Relaxed crystal structures

Cr5B (P-3m1), relaxed in r2SCAN:
{"group": "P-3m1", "cell": {"a": 3.974, "c": 4.917}, "sites": [["Cr", "1a", 0, 0, 0], ["Cr", "2d", "1/3", "2/3", 0.1785], ["Cr", "2d", "1/3", "2/3", 0.6632], ["B", "1b", 0, 0, 0.5]]}

Cr5B (Cmcm), relaxed in r2SCAN:
{"group": "Cmcm", "cell": {"a": 2.929, "b": 31.573, "c": 2.927}, "sites": [["Cr", "4c", 0, 0.0373, 0.25], ["Cr", "4c", 0, 0.1327, 0.25], ["Cr", "4c", 0, 0.2266, 0.25], ["Cr", "4c", 0, 0.32, 0.25], ["Cr", "4c", 0, 0.4119, 0.25], ["B", "4c", 0, 0.4844, 0.25]]}

Cr5B (Cmcm), relaxed in r2SCAN:
{"group": "Cmcm", "cell": {"a": 2.931, "b": 9.058, "c": 10.54}, "sites": [["Cr", "4c", 0, 0.7307, 0.25], ["Cr", "8f", 0, 0.4476, 0.1272], ["Cr", "8f", 0, 0.1501, 0.0474], ["B", "4c", 0, 0.0508, 0.25]]}

Cr5B (I4/mmm), relaxed in r2SCAN:
{"group": "I4/mmm", "cell": {"a": 2.918, "c": 16.985}, "sites": [["Cr", "2a", 0, 0, 0], ["Cr", "4e", 0, 0, 0.3762], ["Cr", "4e", 0, 0, 0.2045], ["B", "2b", 0, 0, 0.5]]}

Cr5B (Pmmm), relaxed in r2SCAN:
{"group": "Pmmm", "cell": {"a": 2.952, "b": 2.948, "c": 31.667}, "sites": [["Cr", "1a", 0, 0, 0], ["Cr", "2r", 0, 0.5, 0.0772], ["Cr", "2s", 0.5, 0, 0.1284], ["Cr", "2r", 0, 0.5, 0.1725], ["Cr", "2s", 0.5, 0, 0.22], ["Cr", "2r", 0, 0.5, 0.2663], ["Cr", "2s", 0.5, 0, 0.3131], ["Cr", "2r", 0, 0.5, 0.3598], ["Cr", "2s", 0.5, 0, 0.4065], ["Cr", "2r", 0, 0.5, 0.4533], ["Cr", "1d", 0.5, 0, 0.5], ["B", "2t", 0.5, 0.5, 0.027], ["B", "2s", 0.5, 0, 0.0564]]}

Cr5B (I-4m2), relaxed in r2SCAN:
{"group": "I-4m2", "cell": {"a": 2.936, "c": 188.881}, "sites": [["Cr", "4f", 0, 0.5, 0.0043], ["Cr", "4e", 0, 0, 0.0162], ["Cr", "4e", 0, 0, 0.4751], ["Cr", "4f", 0, 0.5, 0.0367], ["Cr", "4f", 0, 0.5, 0.5454], ["Cr", "4e", 0, 0, 0.4425], ["Cr", "4e", 0, 0, 0.066], ["Cr", "4e", 0, 0, 0.4265], ["Cr", "4e", 0, 0, 0.0814], ["Cr", "4e", 0, 0, 0.4108], ["Cr", "4e", 0, 0, 0.0971], ["Cr", "4e", 0, 0, 0.3951], ["Cr", "4e", 0, 0, 0.1127], ["Cr", "4e", 0, 0, 0.3794], ["Cr", "4e", 0, 0, 0.1284], ["Cr", "4e", 0, 0, 0.3637], ["Cr", "4e", 0, 0, 0.1441], ["Cr", "4e", 0, 0, 0.348], ["Cr", "4e", 0, 0, 0.1598], ["Cr", "4e", 0, 0, 0.3323], ["Cr", "4e", 0, 0, 0.1755], ["Cr", "4e", 0, 0, 0.3166], ["Cr", "4e", 0, 0, 0.1912], ["Cr", "4e", 0, 0, 0.301], ["Cr", "4e", 0, 0, 0.2069], ["Cr", "4e", 0, 0, 0.2853], ["Cr", "4e", 0, 0, 0.2226], ["Cr", "4e", 0, 0, 0.2696], ["Cr", "4e", 0, 0, 0.2382], ["Cr", "4e", 0, 0, 0.2539], ["B", "4f", 0, 0.5, 0.5076], ["B", "4e", 0, 0, 0.4871], ["B", "4e", 0, 0, 0.0281], ["B", "4f", 0, 0.5, 0.5335], ["B", "4f", 0, 0.5, 0.0487], ["B", "4e", 0, 0, 0.0539]]}

Cr5B (Pmmn), relaxed in r2SCAN:
{"group": "Pmmn", "origin": 2, "cell": {"a": 2.937, "b": 2.932, "c": 31.494}, "sites": [["Cr", "2a", 0.25, 0.25, 0.0235], ["Cr", "2a", 0.25, 0.25, 0.1175], ["Cr", "2a", 0.25, 0.25, 0.2115], ["Cr", "2a", 0.25, 0.25, 0.3057], ["Cr", "2a", 0.25, 0.25, 0.4013], ["Cr", "2a", 0.25, 0.25, 0.6497], ["Cr", "2a", 0.25, 0.25, 0.7418], ["Cr", "2a", 0.25, 0.25, 0.8355], ["Cr", "2a", 0.25, 0.25, 0.9295], ["Cr", "2b", 0.25, 0.75, 0.4737], ["B", "2a", 0.25, 0.25, 0.5772], ["B", "2b", 0.25, 0.75, 0.5454]]}
